Relaxed point defects in NbSbOs (F-43m)

Each is one defect in a periodic cell, named by the atoms that it adds and removes. Nearby atoms may have rearranged, and its site needn't be the most stable one. Unless it was free, the lattice is the bulk crystal's, which may come from another functional.

One Nb vacancy (Nb15Os16Sb16, charge -2, atomic moments summing to 2.5 μB), loosely relaxed in r2SCAN:
47
Lattice="-6.1999 6.1999 -6.1999 6.1999 6.1999 -6.1999 -6.1999 -6.1999 -6.1999" pbc="T T T"
Os -4.653 4.657 -13.957
Sb -9.351 0.002 -12.401
Sb -6.2 3.105 -12.4
Nb -3.093 3.094 -12.413
Sb -3.099 6.202 -12.401
Os -4.649 1.545 -10.858
Os -1.546 4.646 -10.858
Os -10.799 1.596 -10.807
Os -4.653 7.744 -10.847
Sb 0 0.002 -9.352
Sb -9.312 -3.082 -9.316
Sb -3.113 -3.113 -9.285
Nb -9.306 0.011 -9.309
Sb -6.2 0.002 -9.298
Nb -3.093 -0.01 -9.309
Nb -6.195 3.105 -9.297
Sb -3.087 3.087 -9.317
Nb 0.005 3.096 -9.307
Sb 3.113 3.118 -9.286
Nb -3.106 6.19 -9.295
Sb 0.001 6.202 -9.302
Nb -0.005 9.306 -9.307
Os -1.546 1.545 -7.758
Os -4.601 4.607 -7.796
Os 4.601 7.796 -7.797
Os -4.653 -1.555 -7.745
Os -7.746 1.556 -7.745
Os 1.551 4.656 -7.747
Os -1.55 7.746 -7.747
Sb -6.2 -3.148 -6.201
Nb -3.106 -3.106 -6.191
Nb -6.199 0 -6.202
Sb -3.099 0.002 -6.2
Nb 0.001 0.001 -6.203
Nb -3.106 3.108 -6.213
Sb 0.001 3.1 -6.201
Nb 3.107 3.107 -6.192
Sb -6.2 3.154 -6.2
Nb 0.001 6.201 -6.202
Sb 3.153 6.202 -6.201
Os -4.653 1.556 -4.659
Os -1.549 4.656 -4.657
Os -1.546 -1.542 -4.647
Os 4.601 4.606 -4.607
Nb -3.093 0.012 -3.095
Nb -0.005 3.096 -3.097
Sb 0 0.002 -3.05

One Sb vacancy (Nb16Os16Sb15, charge -2, atomic moments summing to 0.8 μB), relaxed in r2SCAN:
47
Lattice="-6.1999 6.1999 -6.1999 6.1999 6.1999 -6.1999 -6.1999 -6.1999 -6.1999" pbc="T T T"
Os -4.666 4.644 -13.945
Sb -9.278 0.014 -12.391
Sb -6.21 3.054 -12.401
Nb -3.097 3.109 -12.412
Nb -6.249 6.15 -12.355
Sb -3.122 6.23 -12.431
Sb -0.009 9.349 -12.406
Os -4.613 1.54 -10.865
Os 1.52 1.543 -10.859
Os -1.569 4.678 -10.885
Os 1.531 7.757 -10.866
Os -1.547 -1.545 -10.844
Os -7.717 4.612 -10.813
Sb -6.212 0.007 -9.352
Nb -3.099 -0.008 -9.296
Sb 0 0.005 -9.272
Nb -9.311 0.076 -9.312
Nb -6.114 3.102 -9.304
Sb -3.054 3.101 -9.304
Nb 0.035 3.097 -9.307
Nb 3.09 6.123 -9.298
Nb -3.096 6.205 -9.314
Sb 0.003 6.195 -9.336
Nb -0.012 9.298 -9.304
Sb 3.092 9.301 -9.304
Os -4.669 -1.538 -7.761
Os -7.718 1.592 -7.793
Os -1.545 7.741 -7.766
Os -7.748 -4.64 -7.75
Os -1.569 1.52 -7.726
Os -4.613 4.659 -7.746
Os 1.523 4.656 -7.747
Nb -6.25 0.051 -6.257
Nb 3.089 3.106 -6.28
Nb -6.173 -6.173 -6.177
Sb -6.199 -3.069 -6.2
Sb -3.122 -0.028 -6.175
Nb -3.097 3.09 -6.201
Sb 0.002 3.068 -6.208
Nb 0.03 6.17 -6.234
Sb 3.124 6.188 -6.215
Nb -3.111 -3.108 -6.119
Os -1.547 4.637 -4.662
Os 1.531 1.539 -4.649
Sb -0.009 -0.001 -3.056
Nb -0.009 3.101 -3.105
Sb 3.092 3.1 -3.1

One Sb vacancy (Nb16Os16Sb15, charge -4, atomic moments summing to 0.8 μB), loosely relaxed in r2SCAN:
47
Lattice="-6.1999 6.1999 -6.1999 6.1999 6.1999 -6.1999 -6.1999 -6.1999 -6.1999" pbc="T T T"
Os -7.736 4.655 -17.049
Sb -6.194 6.202 -15.478
Os -4.651 4.643 -13.95
Nb -3.091 9.291 -12.514
Sb -9.284 0.018 -12.386
Sb -6.198 3.089 -12.397
Nb -3.102 3.089 -12.407
Sb -3.11 6.203 -12.404
Os -4.637 1.525 -10.88
Os 1.51 1.547 -10.857
Os -1.571 4.65 -10.855
Os -4.651 7.746 -10.846
Sb -6.198 0.007 -9.316
Nb -3.102 -0.003 -9.315
Nb -9.293 0.114 -9.298
Nb -6.345 3.1 -9.304
Sb -3.143 3.1 -9.304
Nb 0.02 3.097 -9.307
Sb -6.197 6.198 -9.291
Nb -3.1 6.2 -9.295
Sb 0.009 6.199 -9.331
Sb -3.092 9.3 -9.301
Nb 0.011 9.299 -9.304
Os -4.651 -1.546 -7.762
Os -1.572 1.549 -7.754
Os 1.514 4.651 -7.753
Os -1.532 7.742 -7.76
Os -7.735 -4.645 -7.749
Os -7.717 1.516 -7.718
Os -4.64 4.672 -7.733
Nb -6.178 -6.177 -6.182
Sb -6.194 -3.074 -6.202
Nb -6.207 0.004 -6.209
Sb -3.11 0 -6.201
Nb -0.007 -0.005 -6.2
Sb -6.197 3.114 -6.206
Nb -3.101 3.109 -6.205
Sb 0.008 3.073 -6.206
Nb 0.025 6.173 -6.231
Sb 3.118 6.183 -6.222
Nb -3.093 -3.093 -6.09
Os -1.518 -1.514 -4.688
Os -4.651 1.558 -4.658
Os -1.533 4.644 -4.662
Nb -3.091 -0.11 -3.113
Sb -3.092 3.103 -3.103
Nb 0.011 3.101 -3.105

One interstitial Nb atom (Nb17Os16Sb16, charge +1), loosely relaxed in r2SCAN:
49
Lattice="-6.1999 6.1999 -6.1999 6.1999 6.1999 -6.1999 -6.1999 -6.1999 -6.1999" pbc="T T T"
Sb -6.132 6.141 -15.444
Os -1.534 1.537 -13.932
Os -4.655 4.643 -13.939
Sb -9.264 0.005 -12.393
Nb -9.296 3.096 -12.407
Sb -6.211 3.084 -12.391
Nb -3.151 3.142 -12.448
Sb -3.094 6.214 -12.39
Nb -0.004 6.204 -12.399
Sb -0.007 9.275 -12.389
Os -1.536 -1.532 -10.861
Os -10.849 1.527 -10.872
Os -7.753 4.639 -10.852
Os -1.556 4.631 -10.854
Os -4.649 1.548 -10.849
Nb -1.553 1.568 -10.83
Nb -9.297 -0.008 -9.303
Sb -6.213 0.007 -9.314
Nb -3.153 -0.048 -9.257
Sb -9.305 3.082 -9.316
Nb -6.22 3.095 -9.303
Nb 0.049 3.143 -9.257
Nb -3.091 6.22 -9.309
Sb -0.003 6.202 -9.31
Nb 3.099 6.189 -9.297
Sb -3.089 9.3 -9.314
Nb 0.006 9.293 -9.297
Sb -3.18 3.164 -9.235
Os -4.654 -1.539 -7.756
Os -7.753 1.546 -7.759
Os -1.558 1.544 -7.767
Os 1.568 4.648 -7.751
Os -1.546 7.748 -7.758
Os -4.662 4.669 -7.73
Sb -6.131 -3.045 -6.259
Sb 3.043 6.146 -6.253
Sb -3.094 0.008 -6.184
Nb -0.004 -0.001 -6.197
Nb -3.092 3.09 -6.18
Sb -0.003 3.089 -6.199
Nb 3.099 3.103 -6.21
Nb -6.137 6.152 -6.249
Nb 0.006 6.194 -6.205
Os 1.552 1.551 -4.653
Os -1.546 4.64 -4.651
Os -4.648 1.547 -4.648
Sb -0.006 0.009 -3.126
Sb -3.089 3.084 -3.099
Nb 0.006 3.101 -3.108

One interstitial Nb atom (Nb17Os16Sb16, charge +3), relaxed in r2SCAN:
49
Lattice="-6.1999 6.1999 -6.1999 6.1999 6.1999 -6.1999 -6.1999 -6.1999 -6.1999" pbc="T T T"
Sb -6.129 6.117 -15.429
Os -1.547 1.554 -13.926
Os -4.627 4.633 -13.93
Nb -3.168 3.157 -12.46
Nb -9.274 3.086 -12.401
Sb -6.215 3.088 -12.397
Sb -3.1 6.237 -12.397
Nb -0.022 6.219 -12.396
Sb -0.014 9.287 -12.389
Os -10.863 1.524 -10.875
Os -7.746 4.635 -10.852
Os -1.574 4.62 -10.872
Os -1.547 -1.527 -10.845
Os -4.627 1.55 -10.848
Nb -1.494 1.586 -10.814
Os 1.54 7.748 -10.848
Nb -9.274 -0.002 -9.313
Sb -6.215 0.002 -9.311
Sb -9.307 3.085 -9.314
Nb -6.215 3.096 -9.303
Nb -3.097 6.219 -9.318
Sb -0.01 6.186 -9.315
Nb 3.096 6.194 -9.286
Sb -3.094 9.284 -9.312
Nb -0.009 9.274 -9.305
Nb -3.169 -0.061 -9.243
Sb -3.181 3.166 -9.234
Nb 0.059 3.157 -9.242
Os -4.626 -1.53 -7.767
Os -7.746 1.547 -7.764
Os -1.574 1.527 -7.78
Os -1.54 7.747 -7.763
Os -4.667 4.668 -7.731
Os 1.574 4.66 -7.739
Sb -6.129 -3.029 -6.282
Nb -6.13 6.142 -6.257
Sb -3.1 0.002 -6.162
Nb -0.022 0.003 -6.181
Nb -3.097 3.081 -6.181
Sb -0.01 3.084 -6.213
Nb 3.096 3.113 -6.205
Sb -3.057 6.2 -6.199
Nb 0.022 6.192 -6.207
Sb 3.061 6.153 -6.246
Os 1.54 1.551 -4.652
Os -1.54 4.635 -4.651
Sb -0.013 0.01 -3.112
Sb -3.094 3.087 -3.115
Nb -0.009 3.094 -3.126

One interstitial Nb atom (Nb17Os16Sb16, charge -1), relaxed in r2SCAN:
49
Lattice="-6.1999 6.1999 -6.1999 6.1999 6.1999 -6.1999 -6.1999 -6.1999 -6.1999" pbc="T T T"
Sb -6.151 6.147 -15.446
Os -4.666 4.651 -13.957
Sb -9.301 0.009 -12.39
Nb -9.297 3.095 -12.401
Sb -6.196 3.088 -12.389
Nb -3.12 3.146 -12.448
Nb -6.195 6.191 -12.399
Sb -3.092 6.211 -12.393
Nb -3.102 9.296 -12.407
Sb -0.007 9.289 -12.391
Os -4.643 1.547 -10.852
Nb -1.548 1.545 -10.853
Os 1.546 1.548 -10.851
Os -7.749 4.646 -10.852
Os -1.548 4.653 -10.852
Os -4.648 7.747 -10.852
Os -1.55 10.846 -10.851
Nb -9.297 -0.002 -9.304
Sb -6.197 0.01 -9.31
Nb -3.12 -0.05 -9.253
Sb -9.301 3.089 -9.31
Nb -6.2 3.096 -9.303
Nb 0.02 3.144 -9.256
Nb -3.103 6.199 -9.295
Sb -0.005 6.211 -9.307
Sb -3.091 9.288 -9.308
Nb 0.004 9.297 -9.296
Sb -3.144 3.15 -9.25
Os -7.749 1.548 -7.753
Os -4.631 4.641 -7.758
Os -4.667 -1.558 -7.748
Os -1.548 1.548 -7.746
Os 1.568 4.652 -7.748
Os -1.548 7.747 -7.747
Sb -6.151 -3.047 -6.252
Nb -6.175 6.148 -6.251
Sb 3.051 6.144 -6.255
Nb -6.195 0 -6.208
Sb -3.092 0.006 -6.189
Nb -3.103 3.103 -6.201
Sb -0.005 3.093 -6.189
Nb -0.002 6.198 -6.201
Os -4.648 1.548 -4.652
Os -1.549 4.651 -4.651
Nb -3.102 -0.009 -3.104
Sb -0.007 0.008 -3.111
Sb -3.09 3.091 -3.111
Nb 0.005 3.103 -3.102
Os -1.549 1.547 -1.553

One interstitial Nb atom (Nb17Os16Sb16, charge +2, atomic moments summing to 0.9 μB), relaxed in r2SCAN:
49
Lattice="-6.1999 6.1999 -6.1999 6.1999 6.1999 -6.1999 -6.1999 -6.1999 -6.1999" pbc="T T T"
Sb -6.135 6.131 -15.435
Os -1.545 1.546 -13.933
Os -4.642 4.64 -13.943
Nb -3.152 3.154 -12.456
Sb -9.284 0.006 -12.393
Nb -9.289 3.094 -12.401
Sb -6.207 3.091 -12.394
Sb -3.091 6.211 -12.392
Nb -0.002 6.207 -12.401
Nb -3.098 9.292 -12.403
Sb -0.008 9.284 -12.39
Os -1.545 -1.534 -10.853
Os -4.633 1.548 -10.851
Os 1.53 1.543 -10.856
Os -7.75 4.643 -10.853
Os -1.55 4.63 -10.852
Os -4.649 7.748 -10.852
Nb -1.55 1.553 -10.846
Nb -9.288 -0.002 -9.305
Sb -6.207 0.005 -9.308
Sb -9.296 3.089 -9.31
Nb -6.214 3.095 -9.304
Nb -3.096 6.212 -9.305
Sb -0.006 6.208 -9.308
Sb -3.09 9.292 -9.31
Nb 0 9.287 -9.302
Nb -3.152 -0.057 -9.245
Sb -3.166 3.165 -9.234
Nb 0.051 3.154 -9.246
Os -4.643 -1.544 -7.759
Os -7.749 1.546 -7.756
Os -1.55 1.547 -7.769
Os 1.551 4.643 -7.756
Os -1.548 7.748 -7.753
Os -4.659 4.659 -7.74
Sb -6.135 -3.036 -6.268
Nb -6.141 6.141 -6.259
Sb 3.042 6.136 -6.264
Sb -3.092 0.007 -6.188
Nb -0.002 -0.002 -6.192
Nb -3.096 3.094 -6.187
Sb -0.006 3.09 -6.191
Nb -0.004 6.199 -6.2
Os -4.649 1.547 -4.651
Os -1.548 4.646 -4.651
Nb -3.098 -0.004 -3.107
Sb -0.008 0.008 -3.115
Sb -3.09 3.089 -3.108
Nb 0 3.097 -3.112

One interstitial Os atom (Nb16Os17Sb16, charge +4), relaxed in r2SCAN:
49
Lattice="-6.1999 6.1999 -6.1999 6.1999 6.1999 -6.1999 -6.1999 -6.1999 -6.1999" pbc="T T T"
Sb -6.153 6.132 -15.433
Os -1.55 1.554 -13.896
Os -4.626 4.632 -13.938
Nb -3.156 3.148 -12.452
Sb -9.296 0.006 -12.393
Nb -9.281 3.092 -12.395
Sb -6.208 3.091 -12.392
Sb -3.093 6.218 -12.389
Nb -0.018 6.216 -12.393
Sb -0.015 9.303 -12.389
Os -4.583 1.549 -10.85
Os -1.474 1.548 -10.851
Os 1.514 1.548 -10.851
Os -7.738 4.647 -10.852
Os -1.55 4.594 -10.858
Os 1.537 7.747 -10.852
Os -1.55 -1.497 -10.845
Nb -3.156 -0.053 -9.251
Nb -9.281 0.004 -9.307
Sb -6.208 0.007 -9.308
Sb -9.295 3.093 -9.306
Nb -6.196 3.097 -9.302
Nb 0.043 3.141 -9.258
Nb -3.103 6.195 -9.301
Sb -0.014 6.195 -9.31
Nb 3.097 6.196 -9.299
Sb -3.092 9.279 -9.313
Nb -0.016 9.278 -9.309
Sb -3.151 3.156 -9.243
Os -4.626 -1.539 -7.767
Os -7.738 1.547 -7.753
Os -1.55 1.541 -7.805
Os 1.547 4.641 -7.759
Os -1.538 7.748 -7.751
Os -4.652 4.654 -7.746
Sb -6.154 -3.033 -6.267
Sb 3.046 6.14 -6.259
Sb -3.093 0.01 -6.182
Nb -0.018 0.006 -6.183
Nb -3.103 3.098 -6.203
Sb -0.014 3.089 -6.204
Nb 3.097 3.1 -6.203
Nb -6.156 6.152 -6.247
Nb 0.003 6.198 -6.201
Os 1.537 1.547 -4.652
Os -1.538 4.648 -4.651
Sb -0.015 0.01 -3.096
Sb -3.092 3.085 -3.12
Nb -0.016 3.09 -3.121

One interstitial Os atom (Nb16Os17Sb16, charge +3, atomic moments summing to 0.9 μB), loosely relaxed in r2SCAN:
49
Lattice="-6.1999 6.1999 -6.1999 6.1999 6.1999 -6.1999 -6.1999 -6.1999 -6.1999" pbc="T T T"
Sb -6.14 6.136 -15.436
Os -1.542 1.542 -13.895
Os -4.639 4.636 -13.939
Sb -9.287 0.011 -12.388
Nb -9.299 3.099 -12.405
Sb -6.199 3.086 -12.39
Nb -3.136 3.137 -12.443
Nb -6.197 6.196 -12.399
Sb -3.086 6.2 -12.389
Nb -3.098 9.291 -12.403
Sb -0.014 9.285 -12.386
Os -1.542 -1.496 -10.857
Os 1.49 1.54 -10.858
Os -7.754 4.643 -10.853
Os -4.644 7.748 -10.85
Os -4.598 1.55 -10.849
Os -1.57 1.555 -10.844
Os -1.55 4.599 -10.847
Nb -9.299 -0.006 -9.3
Sb -6.199 0.008 -9.312
Nb -3.136 -0.044 -9.262
Sb -9.304 3.085 -9.314
Nb -6.217 3.095 -9.304
Nb 0.043 3.137 -9.262
Nb -3.092 6.215 -9.306
Sb -0.007 6.207 -9.312
Sb -3.082 9.305 -9.316
Nb 0.007 9.295 -9.297
Sb -3.154 3.161 -9.238
Os -4.639 -1.54 -7.763
Os -7.754 1.546 -7.756
Os -1.55 1.552 -7.8
Os 1.538 4.635 -7.764
Os -1.553 7.748 -7.752
Os -4.666 4.662 -7.737
Sb -6.14 -3.037 -6.263
Sb 3.045 6.133 -6.266
Nb -6.197 0 -6.204
Sb -3.086 0.01 -6.199
Nb -3.092 3.093 -6.184
Sb -0.007 3.087 -6.192
Nb -6.152 6.154 -6.245
Nb -0.005 6.198 -6.201
Os -4.644 1.549 -4.652
Os -1.553 4.647 -4.651
Nb -3.097 -0.004 -3.109
Sb -0.014 0.013 -3.115
Sb -3.082 3.083 -3.094
Nb 0.007 3.102 -3.104

One interstitial Sb atom (Nb16Os16Sb17, charge +1), relaxed in r2SCAN:
49
Lattice="-6.1999 6.1999 -6.1999 6.1999 6.1999 -6.1999 -6.1999 -6.1999 -6.1999" pbc="T T T"
Sb -6.237 6.156 -15.529
Os -4.67 4.624 -13.986
Sb -1.659 10.722 -13.966
Nb -9.327 3.053 -12.474
Sb -3.109 6.178 -12.452
Sb -6.233 3.074 -12.45
Nb -3.128 3.096 -12.431
Nb -6.226 6.17 -12.449
Sb -3.236 0.096 -12.315
Nb -3.174 9.224 -12.31
Os -7.766 4.617 -10.894
Os -1.576 4.619 -10.879
Os -4.672 7.717 -10.912
Os -4.715 1.544 -10.842
Nb -6.188 3.058 -9.413
Nb -9.329 -0.044 -9.335
Sb -6.248 -0.024 -9.316
Nb -3.134 -0.025 -9.309
Sb -3.13 3.08 -9.321
Nb -0.057 3.06 -9.33
Sb -0.012 6.15 -9.314
Nb -3.116 6.165 -9.333
Nb -0.033 9.255 -9.303
Os -4.691 -1.575 -7.787
Os -1.576 1.527 -7.784
Os -7.771 1.564 -7.789
Os -4.698 4.621 -7.789
Os 1.564 4.621 -7.78
Os -1.578 7.71 -7.786
Os 4.615 7.727 -7.781
Sb -6.236 -3.126 -6.245
Nb -6.23 -0.044 -6.241
Sb -3.124 -0.045 -6.242
Nb -3.102 3.062 -6.235
Sb -0.016 3.086 -6.247
Sb -3.136 6.154 -6.247
Nb -0.05 6.166 -6.246
Nb 6.179 6.188 -6.2
Sb -6.102 2.966 -6.107
Os -4.733 -4.73 -4.737
Os -1.579 4.618 -4.69
Os 4.611 4.612 -4.678
Os -4.645 1.485 -4.645
Sb -3.26 -3.253 -3.302
Nb -3.132 0.006 -3.192
Sb 0.053 0.064 -3.224
Sb -3.122 3.079 -3.124
Nb -0.036 3.084 -3.134
Sb 3.062 3.065 -3.11

One interstitial Sb atom (Nb16Os16Sb17, charge -1), loosely relaxed in r2SCAN:
49
Lattice="-6.1999 6.1999 -6.1999 6.1999 6.1999 -6.1999 -6.1999 -6.1999 -6.1999" pbc="T T T"
Os -4.73 7.595 -17.125
Sb -6.202 6.162 -15.493
Sb -2.137 10.063 -14.511
Os -4.647 4.622 -13.955
Nb -9.284 3.026 -12.586
Sb -3.091 -0.007 -12.362
Sb -6.212 3.056 -12.401
Nb -3.122 3.079 -12.416
Nb -6.203 6.155 -12.392
Sb -3.101 6.171 -12.408
Nb -0.011 12.302 -12.404
Nb -3.126 9.225 -12.218
Os -4.626 1.502 -10.861
Os -1.592 4.591 -10.855
Os -7.674 4.69 -10.927
Os -4.677 7.696 -10.837
Os -1.554 10.783 -10.806
Sb -9.302 -3.068 -9.305
Nb -3.103 -0.068 -9.302
Nb -9.305 0.033 -9.305
Sb -6.206 -0.034 -9.31
Nb -6.045 3.024 -9.342
Sb -3.1 3.042 -9.304
Nb -0.153 3.028 -9.275
Nb -3.101 6.136 -9.306
Sb -6.168 6.179 -9.294
Sb -0.03 6.169 -9.311
Nb 3.092 6.315 -9.294
Sb -3.105 9.223 -9.302
Nb 0.015 9.264 -9.281
Os -4.652 -1.613 -7.797
Os -4.609 4.589 -7.755
Os -1.53 7.697 -7.775
Os 4.624 7.746 -7.774
Os -7.675 1.417 -7.686
Os -1.58 1.503 -7.747
Os 1.48 4.697 -7.668
Sb -6.243 -3.168 -6.241
Nb -6.197 -0.087 -6.207
Sb -3.111 -0.018 -6.233
Sb -6.151 3.033 -6.154
Nb -3.081 3.075 -6.194
Sb 0.005 3.056 -6.208
Sb -3.1 6.167 -6.203
Nb -0.001 6.155 -6.214
Os -1.555 4.621 -4.652
Os -4.628 1.539 -4.633
Sb -4.013 -2.401 -4.047
Nb -0.022 3.069 -3.125

Nb in place of one Os atom (Nb17Os15Sb16, charge +1), loosely relaxed in r2SCAN:
48
Lattice="-6.1999 6.1999 -6.1999 6.1999 6.1999 -6.1999 -6.1999 -6.1999 -6.1999" pbc="T T T"
Sb -6.196 6.201 -15.501
Nb -3.091 6.166 -15.472
Sb -3.115 9.264 -15.5
Os -4.663 4.637 -13.943
Os -1.549 7.747 -13.935
Nb -9.201 3.181 -12.485
Nb -0.087 12.267 -12.472
Sb -9.308 -0.008 -12.368
Sb -3.115 0.007 -12.38
Sb -6.196 3.088 -12.388
Nb -3.142 3.104 -12.407
Sb -3.122 6.208 -12.403
Nb -0.013 6.218 -12.41
Sb 0.001 9.269 -12.386
Os -4.663 1.55 -10.855
Nb 1.445 1.629 -10.943
Os -1.573 10.812 -10.858
Os -1.601 4.686 -10.835
Os 1.537 7.747 -10.849
Sb -6.225 0.012 -9.314
Nb -3.118 -0.018 -9.287
Nb -6.195 3.101 -9.293
Sb -3.113 3.08 -9.308
Nb -3.1 6.174 -9.298
Sb 0.005 6.205 -9.31
Nb 3.103 6.192 -9.277
Sb -3.122 9.275 -9.31
Nb -0.015 9.284 -9.289
Sb 3.078 9.3 -9.31
Nb -0.078 3.162 -9.179
Os -4.642 -1.508 -7.798
Os -4.674 4.617 -7.763
Os -1.54 7.75 -7.762
Os 4.604 7.732 -7.786
Os -1.574 1.551 -7.719
Os 1.528 4.658 -7.725
Sb -6.28 -3.01 -6.281
Sb -3.122 0.007 -6.179
Nb -0.014 -0.014 -6.191
Nb -3.108 3.085 -6.204
Sb 0.001 3.085 -6.175
Nb 3.092 3.099 -6.193
Nb 0.006 6.189 -6.206
Os -1.542 -1.543 -4.655
Os 1.536 1.544 -4.658
Os -1.544 4.625 -4.651
Sb 0.006 0.009 -3.107
Nb -0.013 3.106 -3.122

Nb in place of one Os atom (Nb17Os15Sb16, charge +3), relaxed in r2SCAN:
48
Lattice="-6.1999 6.1999 -6.1999 6.1999 6.1999 -6.1999 -6.1999 -6.1999 -6.1999" pbc="T T T"
Sb -6.218 6.166 -15.468
Nb -3.132 6.199 -15.501
Os -1.574 7.736 -13.951
Os -4.642 4.637 -13.943
Nb -9.235 3.159 -12.464
Nb -0.104 12.168 -12.486
Sb -9.379 0.044 -12.351
Nb -6.228 -0.006 -12.39
Sb -3.112 -0.001 -12.373
Sb -6.208 3.089 -12.391
Nb -3.145 3.07 -12.377
Nb -6.193 6.175 -12.375
Sb -3.093 6.182 -12.384
Sb 0.007 9.233 -12.388
Nb -3.098 9.288 -12.399
Nb 1.17 1.745 -11.042
Os -4.659 1.552 -10.856
Os -1.538 10.792 -10.854
Os -7.774 -1.551 -10.842
Os -7.75 4.648 -10.839
Os -1.494 4.61 -10.846
Os -4.632 7.723 -10.845
Os 1.565 7.738 -10.833
Sb -6.229 0.022 -9.323
Nb -3.096 0.007 -9.313
Nb -6.227 3.085 -9.298
Sb -3.113 3.071 -9.301
Sb 3.024 3.052 -9.343
Sb -6.179 6.195 -9.313
Nb -3.08 6.158 -9.295
Sb 0.021 6.208 -9.298
Nb 3.12 6.189 -9.263
Sb -3.094 9.278 -9.309
Nb 0.006 9.268 -9.281
Sb 3.103 9.283 -9.288
Nb -0.105 3.178 -9.061
Os -4.603 -1.486 -7.822
Os -4.666 4.596 -7.762
Os -1.551 7.732 -7.754
Os -7.702 -4.661 -7.727
Os -1.54 1.546 -7.696
Os 1.534 4.659 -7.696
Sb -6.352 -2.824 -6.491
Sb -3.096 0.006 -6.181
Nb -6.165 0.068 -6.216
Nb -3.099 3.095 -6.192
Sb 0.007 3.084 -6.132
Nb 0.034 3.112 -3.179

Nb in place of one Os atom (Nb17Os15Sb16, charge +2, atomic moments summing to 0.9 μB), loosely relaxed in r2SCAN:
48
Lattice="-6.1999 6.1999 -6.1999 6.1999 6.1999 -6.1999 -6.1999 -6.1999 -6.1999" pbc="T T T"
Sb -6.209 6.186 -15.495
Nb -3.099 6.181 -15.484
Sb -3.102 9.281 -15.479
Os -4.656 4.634 -13.94
Os -1.536 7.742 -13.929
Nb -9.211 3.169 -12.497
Nb -0.072 12.291 -12.46
Sb -9.341 0.021 -12.36
Sb -3.11 0.006 -12.389
Sb -6.199 3.083 -12.39
Nb -3.141 3.092 -12.415
Nb -6.211 6.174 -12.387
Sb -3.106 6.195 -12.4
Sb -0.002 9.277 -12.384
Os -4.662 1.545 -10.854
Nb 1.409 1.684 -10.9
Os -1.544 4.641 -10.852
Os -7.737 4.653 -10.859
Os -4.65 7.726 -10.854
Os 1.539 7.748 -10.851
Os -1.565 10.817 -10.859
Sb -6.225 0.007 -9.311
Nb -3.12 -0.006 -9.299
Nb -6.2 3.093 -9.292
Sb -3.122 3.08 -9.312
Nb -3.094 6.17 -9.312
Sb 0.006 6.206 -9.309
Nb 3.093 6.196 -9.287
Sb -3.118 9.277 -9.32
Nb -0.014 9.283 -9.291
Sb 3.073 9.305 -9.317
Nb -0.117 3.181 -9.107
Os -4.634 -1.52 -7.8
Os -4.672 4.626 -7.759
Os -1.546 7.752 -7.768
Os -1.567 1.556 -7.711
Os 1.521 4.657 -7.703
Sb -6.278 -3.041 -6.357
Nb -6.193 0.011 -6.213
Sb -3.117 0.005 -6.185
Nb -3.113 3.093 -6.205
Nb 3.096 3.099 -6.188
Nb -0.007 6.188 -6.198
Sb -0.002 3.079 -6.148
Os -1.555 4.64 -4.652
Sb 0.002 0.002 -3.107
Nb -0.011 3.103 -3.143
Os -1.592 1.532 -1.605

Nb in place of one Os atom (Nb17Os15Sb16, charge +4, atomic moments summing to 0.9 μB), loosely relaxed in r2SCAN:
48
Lattice="-6.1999 6.1999 -6.1999 6.1999 6.1999 -6.1999 -6.1999 -6.1999 -6.1999" pbc="T T T"
Nb -3.133 6.189 -15.499
Sb -6.224 6.159 -15.448
Os -1.576 7.734 -13.957
Os -4.639 4.632 -13.942
Nb -9.245 3.152 -12.454
Sb -9.371 0.046 -12.354
Nb -6.23 0 -12.39
Sb -3.111 0.002 -12.375
Sb -6.208 3.091 -12.389
Nb -3.145 3.069 -12.377
Nb -6.187 6.179 -12.372
Sb -3.091 6.184 -12.384
Nb -3.091 9.295 -12.404
Nb 1.145 1.721 -11.022
Os -4.658 1.547 -10.855
Os -1.532 10.798 -10.862
Os -7.773 -1.553 -10.841
Os -7.751 4.646 -10.844
Os -1.496 4.609 -10.843
Os -4.623 7.729 -10.846
Sb -6.23 0.021 -9.323
Nb -3.109 0.006 -9.31
Nb -6.233 3.082 -9.304
Sb -3.115 3.075 -9.3
Sb 3.024 3.055 -9.346
Sb -6.178 6.197 -9.328
Nb -3.082 6.164 -9.299
Sb 0.02 6.218 -9.3
Nb 3.117 6.188 -9.267
Sb -3.092 9.283 -9.307
Nb 0.013 9.266 -9.28
Sb 3.11 9.278 -9.287
Nb -0.106 3.202 -9.057
Os -4.604 -1.493 -7.815
Os -4.675 4.598 -7.768
Os -1.55 7.739 -7.755
Os -7.695 -4.672 -7.726
Os -1.539 1.552 -7.701
Os 1.531 4.663 -7.696
Sb -6.357 -2.828 -6.483
Nb -6.293 5.967 -6.311
Sb -3.094 0.004 -6.181
Nb -6.165 0.069 -6.216
Sb -6.191 3.026 -6.19
Nb -3.098 3.098 -6.192
Sb 0.009 3.086 -6.127
Os -4.629 1.536 -4.637
Nb 0.035 3.11 -3.175
